Relaxed structures from a DFT study of the etch step (*Si)2(*SiBr)SiBr + Br2(g) → (*Si)2SiBr2 + *SiBr2 (Br2 breaking the Si-Si dimer bond) on Si(100)-(2×1), with one Br on each dimer atom

They can include metastable forms and reference structures, such as a clean host or a free molecule. Learned potentials proposed many of the starting structures, and made any amorphous part.

A slab (Br8H16Si56), relaxed in r2SCAN+rVV10 with the first 32 atoms held:
80
Lattice="10.8715 0 0 0 10.8715 0 0 0 30" pbc="T T F"
H 0.806 0.806 6.004
H 6.24 0.804 6
H 1.912 1.912 6.004
H 7.349 1.914 6
H 3.524 3.524 6.004
H 8.958 3.522 6
H 4.63 4.63 6.004
H 10.067 4.632 6
H 0.804 6.24 6
H 6.242 6.242 6.004
H 1.914 7.349 6
H 7.348 7.348 6.004
H 3.522 8.958 6
H 8.959 8.959 6.004
H 4.632 10.067 6
H 10.066 10.066 6.004
Si 0 0 6.927
Si 5.436 0 6.927
Si 2.718 2.718 6.927
Si 8.154 2.718 6.927
Si 0 5.436 6.927
Si 5.436 5.436 6.927
Si 2.718 8.154 6.927
Si 8.154 8.154 6.927
Si 4.077 1.359 8.286
Si 9.513 1.359 8.286
Si 1.359 4.077 8.286
Si 6.795 4.077 8.286
Si 4.077 6.795 8.286
Si 9.513 6.795 8.286
Si 1.359 9.513 8.286
Si 6.795 9.513 8.286
Si 8.133 0.021 9.642
Si 5.458 2.696 9.641
Si 10.85 2.74 9.642
Si 8.175 5.414 9.642
Si 2.696 5.457 9.641
Si 0.022 8.131 9.642
Si 5.414 8.176 9.642
Si 2.739 10.85 9.642
Si 1.358 1.358 10.921
Si 4.077 4.077 10.921
Si 6.795 6.795 10.92
Si 9.512 9.512 10.921
Si 6.795 1.359 11.077
Si 9.512 4.077 11.076
Si 1.359 6.795 11.077
Si 4.077 9.513 11.077
Si 0 -0.001 12.243
Si 2.717 2.718 12.241
Si 5.437 5.436 12.242
Si 8.153 8.153 12.243
Si 5.436 -0.001 12.473
Si 8.153 2.717 12.474
Si 0 5.436 12.474
Si 2.718 8.153 12.474
Si 9.579 1.293 13.724
Si 4.012 1.424 13.721
Si 1.424 4.012 13.723
Si 6.729 4.142 13.723
Si 4.143 6.73 13.723
Si 9.447 6.859 13.724
Si 6.861 9.447 13.725
Si 1.293 9.577 13.725
Si 2.214 0.505 14.932
Si 0.505 2.213 14.932
Si 4.931 3.222 14.933
Si 3.222 4.932 14.932
Si 7.648 5.94 14.933
Si 5.94 7.649 14.935
Si 10.365 8.66 14.933
Si 8.656 10.369 14.935
Br 8.139 0.013 17.033
Br 5.444 2.706 17.03
Br 10.859 2.725 17.031
Br 2.704 5.448 17.029
Br 8.166 5.423 17.03
Br 0.007 8.145 17.031
Br 5.426 8.162 17.034
Br 2.733 10.86 17.029

A slab (Br10H16Si56), relaxed in r2SCAN+rVV10 with the first 32 atoms held:
82
Lattice="10.8715 0 0 0 10.8715 0 0 0 30" pbc="T T F"
H 0.806 0.806 6.004
H 6.24 0.804 6
H 1.912 1.912 6.004
H 7.349 1.914 6
H 3.524 3.524 6.004
H 8.958 3.522 6
H 4.63 4.63 6.004
H 10.067 4.632 6
H 0.804 6.24 6
H 6.242 6.242 6.004
H 1.914 7.349 6
H 7.348 7.348 6.004
H 3.522 8.958 6
H 8.959 8.959 6.004
H 4.632 10.067 6
H 10.066 10.066 6.004
Si 0 0 6.927
Si 5.436 0 6.927
Si 2.718 2.718 6.927
Si 8.154 2.718 6.927
Si 0 5.436 6.927
Si 5.436 5.436 6.927
Si 2.718 8.154 6.927
Si 8.154 8.154 6.927
Si 4.077 1.359 8.286
Si 9.513 1.359 8.286
Si 1.359 4.077 8.286
Si 6.795 4.077 8.286
Si 4.077 6.795 8.286
Si 9.513 6.795 8.286
Si 1.359 9.513 8.286
Si 6.795 9.513 8.286
Si 8.132 0.022 9.643
Si 5.458 2.696 9.641
Si 10.849 2.74 9.642
Si 8.176 5.414 9.644
Si 2.696 5.458 9.643
Si 0.022 8.131 9.642
Si 5.414 8.175 9.642
Si 2.739 10.849 9.643
Si 1.356 1.359 10.921
Si 4.077 4.076 10.921
Si 6.794 6.795 10.922
Si 9.514 9.512 10.921
Si 6.795 1.361 11.076
Si 9.515 4.076 11.078
Si 1.358 6.795 11.078
Si 4.078 9.51 11.077
Si 0 -0.001 12.244
Si 2.716 2.718 12.24
Si 5.436 5.434 12.243
Si 8.156 8.152 12.242
Si 5.436 0 12.47
Si 8.154 2.718 12.475
Si 0.001 5.437 12.478
Si 2.717 8.153 12.476
Si 9.578 1.292 13.725
Si 4.006 1.42 13.717
Si 1.428 4.013 13.728
Si 6.734 4.147 13.724
Si 4.144 6.73 13.725
Si 9.444 6.857 13.728
Si 6.866 9.452 13.718
Si 1.294 9.579 13.725
Si 2.209 0.508 14.938
Si 0.501 2.217 14.932
Si 4.944 3.205 14.924
Si 3.24 4.92 14.933
Si 7.643 5.946 14.945
Si 5.939 7.661 14.925
Si 10.371 8.653 14.931
Si 8.664 10.363 14.938
Br 2.7 0.006 17.044
Br 5.475 2.633 16.997
Br 10.837 2.747 17.021
Br 2.692 5.421 17.046
Br 0.022 8.121 17.023
Br 5.395 8.217 17.001
Br 8.171 10.858 17.045
Br 8.121 5.446 17.054
Br 4.854 5.403 19.439
Br 6.459 5.509 21.093

A slab (Br10H16Si56), relaxed in r2SCAN+rVV10 with the first 32 atoms held:
82
Lattice="10.8715 0 0 0 10.8715 0 0 0 30" pbc="T T F"
H 0.806 0.806 6.004
H 6.24 0.804 6
H 1.912 1.912 6.004
H 7.349 1.914 6
H 3.524 3.524 6.004
H 8.958 3.522 6
H 4.63 4.63 6.004
H 10.067 4.632 6
H 0.804 6.24 6
H 6.242 6.242 6.004
H 1.914 7.349 6
H 7.348 7.348 6.004
H 3.522 8.958 6
H 8.959 8.959 6.004
H 4.632 10.067 6
H 10.066 10.066 6.004
Si 0 0 6.927
Si 5.436 0 6.927
Si 2.718 2.718 6.927
Si 8.154 2.718 6.927
Si 0 5.436 6.927
Si 5.436 5.436 6.927
Si 2.718 8.154 6.927
Si 8.154 8.154 6.927
Si 4.077 1.359 8.286
Si 9.513 1.359 8.286
Si 1.359 4.077 8.286
Si 6.795 4.077 8.286
Si 4.077 6.795 8.286
Si 9.513 6.795 8.286
Si 1.359 9.513 8.286
Si 6.795 9.513 8.286
Si 8.132 0.022 9.643
Si 5.457 2.696 9.641
Si 10.849 2.74 9.642
Si 8.176 5.414 9.643
Si 2.696 5.458 9.643
Si 0.022 8.132 9.642
Si 5.414 8.175 9.642
Si 2.74 10.85 9.643
Si 1.357 1.359 10.921
Si 4.077 4.076 10.921
Si 6.794 6.795 10.922
Si 9.514 9.512 10.921
Si 6.794 1.361 11.077
Si 9.514 4.077 11.079
Si 1.358 6.795 11.078
Si 4.077 9.511 11.077
Si -0.001 -0.001 12.244
Si 2.717 2.718 12.242
Si 5.436 5.434 12.243
Si 8.155 8.153 12.243
Si 5.436 0 12.471
Si 8.154 2.719 12.475
Si 0 5.437 12.478
Si 2.716 8.154 12.475
Si 9.577 1.293 13.724
Si 4.007 1.42 13.72
Si 1.426 4.012 13.726
Si 6.733 4.146 13.725
Si 4.144 6.731 13.723
Si 9.444 6.858 13.729
Si 6.864 9.451 13.719
Si 1.294 9.579 13.726
Si 2.209 0.507 14.939
Si 0.501 2.216 14.933
Si 4.941 3.208 14.927
Si 3.238 4.922 14.929
Si 7.643 5.946 14.944
Si 5.939 7.659 14.927
Si 10.369 8.655 14.933
Si 8.662 10.365 14.937
Br 2.706 0.003 17.042
Br 5.462 2.66 17.01
Br 10.839 2.745 17.022
Br 2.689 5.427 17.04
Br 0.018 8.125 17.026
Br 5.397 8.202 17.006
Br 8.159 10.865 17.04
Br 8.122 5.443 17.052
Br 4.769 5.406 19.492
Br 6.158 5.544 21.33

A slab (Br10H16Si56), relaxed in r2SCAN+rVV10 with the first 32 atoms held:
82
Lattice="10.8715 0 0 0 10.8715 0 0 0 30" pbc="T T F"
H 0.806 0.806 6.004
H 6.24 0.804 6
H 1.912 1.912 6.004
H 7.349 1.914 6
H 3.524 3.524 6.004
H 8.958 3.522 6
H 4.63 4.63 6.004
H 10.067 4.632 6
H 0.804 6.24 6
H 6.242 6.242 6.004
H 1.914 7.349 6
H 7.348 7.348 6.004
H 3.522 8.958 6
H 8.959 8.959 6.004
H 4.632 10.067 6
H 10.066 10.066 6.004
Si 0 0 6.927
Si 5.436 0 6.927
Si 2.718 2.718 6.927
Si 8.154 2.718 6.927
Si 0 5.436 6.927
Si 5.436 5.436 6.927
Si 2.718 8.154 6.927
Si 8.154 8.154 6.927
Si 4.077 1.359 8.286
Si 9.513 1.359 8.286
Si 1.359 4.077 8.286
Si 6.795 4.077 8.286
Si 4.077 6.795 8.286
Si 9.513 6.795 8.286
Si 1.359 9.513 8.286
Si 6.795 9.513 8.286
Si 8.147 0.01 9.638
Si 5.465 2.702 9.646
Si 10.846 2.746 9.633
Si 2.688 5.462 9.631
Si 0.028 8.127 9.648
Si 5.43 8.156 9.631
Si 2.735 10.857 9.644
Si 8.148 5.425 9.668
Si 1.353 1.381 10.921
Si 4.076 4.101 10.906
Si 9.517 9.501 10.933
Si 6.765 6.803 10.992
Si 4.092 9.486 11.03
Si 6.823 1.357 11.061
Si 9.515 4.081 11.068
Si 1.352 6.769 11.084
Si 10.856 0.03 12.237
Si 2.726 2.757 12.222
Si 5.317 5.482 12.316
Si 8.191 8.136 12.293
Si 2.736 8.147 12.437
Si 5.494 10.803 12.4
Si 8.176 2.714 12.475
Si 0.006 5.395 12.495
Si 4.003 1.321 13.54
Si 1.307 9.567 13.635
Si 6.726 4.192 13.654
Si 9.586 1.288 13.785
Si 1.455 3.988 13.774
Si 9.482 6.824 13.801
Si 6.9 9.447 13.754
Si 4.027 6.776 13.88
Si 5.311 2.745 14.801
Si 2.287 0.433 14.854
Si 10.437 8.682 14.913
Si 0.582 2.124 14.957
Si 7.607 5.937 14.956
Si 5.946 7.688 14.977
Si 8.72 10.33 15.001
Si 2.508 5.505 15.301
Br 0.288 5.493 16.085
Br 6.546 1.673 16.259
Br 3.89 3.669 16.365
Br 3.137 10.825 16.853
Br 0.331 8.612 16.998
Br 0.204 2.309 17.149
Br 7.888 5.258 17.064
Br 5.901 8.408 17.078
Br 8.602 10.56 17.238
Br 3.118 6.601 17.251

A slab (Br10H16Si56), relaxed in r2SCAN+rVV10 with the first 32 atoms held:
82
Lattice="10.8715 0 0 0 10.8715 0 0 0 30" pbc="T T F"
H 0.806 0.806 6.004
H 6.24 0.804 6
H 1.912 1.912 6.004
H 7.349 1.914 6
H 3.524 3.524 6.004
H 8.958 3.522 6
H 4.63 4.63 6.004
H 10.067 4.632 6
H 0.804 6.24 6
H 6.242 6.242 6.004
H 1.914 7.349 6
H 7.348 7.348 6.004
H 3.522 8.958 6
H 8.959 8.959 6.004
H 4.632 10.067 6
H 10.066 10.066 6.004
Si 0 0 6.927
Si 5.436 0 6.927
Si 2.718 2.718 6.927
Si 8.154 2.718 6.927
Si 0 5.436 6.927
Si 5.436 5.436 6.927
Si 2.718 8.154 6.927
Si 8.154 8.154 6.927
Si 4.077 1.359 8.286
Si 9.513 1.359 8.286
Si 1.359 4.077 8.286
Si 6.795 4.077 8.286
Si 4.077 6.795 8.286
Si 9.513 6.795 8.286
Si 1.359 9.513 8.286
Si 6.795 9.513 8.286
Si 8.126 0.028 9.648
Si 5.463 2.688 9.631
Si 10.857 2.735 9.644
Si 8.156 5.431 9.631
Si 2.702 5.465 9.646
Si 0.009 8.147 9.638
Si 2.746 10.846 9.632
Si 5.425 8.148 9.669
Si 1.382 1.353 10.921
Si 4.101 4.076 10.906
Si 9.501 9.517 10.933
Si 9.486 4.093 11.03
Si 6.803 6.765 10.993
Si 6.77 1.352 11.084
Si 1.356 6.822 11.061
Si 4.081 9.517 11.068
Si 2.757 2.726 12.223
Si 0.03 10.855 12.236
Si 5.481 5.315 12.317
Si 8.135 8.191 12.294
Si 8.148 2.736 12.436
Si 10.803 5.493 12.4
Si 5.395 0.006 12.496
Si 2.714 8.177 12.473
Si 1.321 4.003 13.54
Si 9.568 1.307 13.633
Si 4.191 6.727 13.652
Si 3.987 1.454 13.776
Si 9.446 6.899 13.753
Si 6.823 9.482 13.802
Si 1.287 9.585 13.784
Si 6.776 4.025 13.881
Si 2.744 5.313 14.8
Si 0.434 2.286 14.855
Si 8.682 10.438 14.91
Si 2.122 0.58 14.957
Si 7.688 5.944 14.976
Si 5.937 7.605 14.955
Si 10.328 8.719 15
Si 5.504 2.506 15.304
Br 5.493 0.281 16.081
Br 1.672 6.551 16.256
Br 3.674 3.902 16.365
Br 10.832 3.138 16.854
Br 8.618 0.341 16.992
Br 2.309 0.199 17.148
Br 8.404 5.893 17.077
Br 5.259 7.885 17.063
Br 10.549 8.598 17.237
Br 6.59 3.107 17.262

A slab (Br10H16Si56), relaxed in r2SCAN+rVV10 with the first 32 atoms held:
82
Lattice="10.8715 0 0 0 10.8715 0 0 0 30" pbc="T T F"
H 0.806 0.806 6.004
H 6.24 0.804 6
H 1.912 1.912 6.004
H 7.349 1.914 6
H 3.524 3.524 6.004
H 8.958 3.522 6
H 4.63 4.63 6.004
H 10.067 4.632 6
H 0.804 6.24 6
H 6.242 6.242 6.004
H 1.914 7.349 6
H 7.348 7.348 6.004
H 3.522 8.958 6
H 8.959 8.959 6.004
H 4.632 10.067 6
H 10.066 10.066 6.004
Si 0 0 6.927
Si 5.436 0 6.927
Si 2.718 2.718 6.927
Si 8.154 2.718 6.927
Si 0 5.436 6.927
Si 5.436 5.436 6.927
Si 2.718 8.154 6.927
Si 8.154 8.154 6.927
Si 4.077 1.359 8.286
Si 9.513 1.359 8.286
Si 1.359 4.077 8.286
Si 6.795 4.077 8.286
Si 4.077 6.795 8.286
Si 9.513 6.795 8.286
Si 1.359 9.513 8.286
Si 6.795 9.513 8.286
Si 8.127 0.025 9.636
Si 5.446 2.695 9.64
Si 10.87 2.727 9.628
Si 8.154 5.428 9.627
Si 2.709 5.459 9.643
Si 0.026 8.129 9.634
Si 5.416 8.175 9.668
Si 2.739 10.848 9.664
Si 4.081 4.077 10.936
Si 9.513 9.511 10.897
Si 1.358 1.361 10.954
Si 9.512 4.08 10.995
Si 6.797 6.788 10.963
Si 6.77 1.35 11.065
Si 1.381 6.808 11.065
Si 4.076 9.513 11.123
Si 8.141 8.209 12.249
Si 0.018 10.813 12.242
Si 2.667 2.792 12.276
Si 5.493 5.353 12.29
Si 8.218 2.677 12.374
Si 10.804 5.484 12.376
Si 5.392 0.065 12.528
Si 2.757 8.092 12.529
Si 9.528 1.209 13.666
Si 1.212 4.033 13.673
Si 6.949 4.114 13.701
Si 9.498 6.946 13.688
Si 3.974 1.58 13.782
Si 4.174 6.574 13.778
Si 6.802 9.452 13.752
Si 1.347 9.578 13.758
Si 0.364 2.186 14.892
Si 7.779 5.981 14.913
Si 5.967 7.594 14.947
Si 2.172 0.57 14.953
Si 10.394 8.714 14.972
Si 8.625 10.326 14.959
Si 5.435 2.989 15.075
Si 2.711 5.155 15.059
Br 5.874 1.397 16.512
Br 2.182 6.759 16.452
Br 2.67 3.413 16.594
Br 5.459 4.754 16.587
Br 10.31 2.596 16.876
Br 8.654 5.659 16.937
Br 5.53 8.228 17.041
Br 2.579 10.823 17.057
Br 10.677 8.486 17.179
Br 8.342 10.605 17.155

A slab (Br10H16Si56), relaxed in r2SCAN+rVV10 with the first 32 atoms held:
82
Lattice="10.8715 0 0 0 10.8715 0 0 0 30" pbc="T T F"
H 0.806 0.806 6.004
H 6.24 0.804 6
H 1.912 1.912 6.004
H 7.35 1.914 6
H 3.524 3.524 6.004
H 8.958 3.522 6
H 4.63 4.63 6.004
H 10.067 4.632 6
H 0.804 6.24 6
H 6.242 6.242 6.004
H 7.348 7.348 6.004
H 1.914 7.35 6
H 3.522 8.958 6
H 8.959 8.959 6.004
H 4.632 10.067 6
H 10.066 10.066 6.004
Si 0 0 6.927
Si 5.436 0 6.927
Si 2.718 2.718 6.927
Si 8.154 2.718 6.927
Si 0 5.436 6.927
Si 5.436 5.436 6.927
Si 2.718 8.154 6.927
Si 8.154 8.154 6.927
Si 4.077 1.359 8.286
Si 9.513 1.359 8.286
Si 1.359 4.077 8.286
Si 6.795 4.077 8.286
Si 4.077 6.795 8.286
Si 9.513 6.795 8.286
Si 1.359 9.513 8.286
Si 6.795 9.513 8.286
Si 8.144 0.007 9.638
Si 5.452 2.689 9.646
Si 10.87 2.723 9.631
Si 8.169 5.419 9.645
Si 2.691 5.466 9.631
Si 0.027 8.126 9.648
Si 5.408 8.18 9.633
Si 2.729 0.005 9.669
Si 4.053 4.078 10.906
Si 6.772 6.801 10.922
Si 9.525 9.508 10.932
Si 1.35 1.388 10.992
Si 9.54 4.062 11.03
Si 6.797 1.331 11.062
Si 1.385 6.802 11.084
Si 4.073 9.511 11.069
Si 5.397 5.426 12.223
Si 8.124 8.17 12.237
Si 2.672 2.837 12.316
Si 0.019 10.834 12.293
Si 8.223 2.66 12.4
Si 0.007 5.418 12.436
Si 2.759 8.149 12.496
Si 5.44 10.85 12.476
Si 6.833 4.149 13.541
Si 9.459 6.848 13.634
Si 3.961 1.429 13.655
Si 9.579 1.254 13.753
Si 4.167 6.7 13.774
Si 6.867 9.44 13.785
Si 1.331 9.544 13.802
Si 1.378 4.127 13.878
Si 5.408 2.844 14.804
Si 7.722 5.867 14.853
Si 10.344 8.588 14.912
Si 2.216 0.548 14.957
Si 0.465 2.21 14.976
Si 6.032 7.573 14.957
Si 8.697 10.305 15
Si 2.649 5.648 15.299
Br 2.662 7.869 16.085
Br 6.476 1.602 16.26
Br 4.495 4.272 16.366
Br 8.202 5.017 16.852
Br 10.413 7.819 16.996
Br 2.891 0.267 17.065
Br 10.616 2.256 17.077
Br 5.848 7.953 17.148
Br 1.557 5.035 17.248
Br 8.472 10.426 17.236
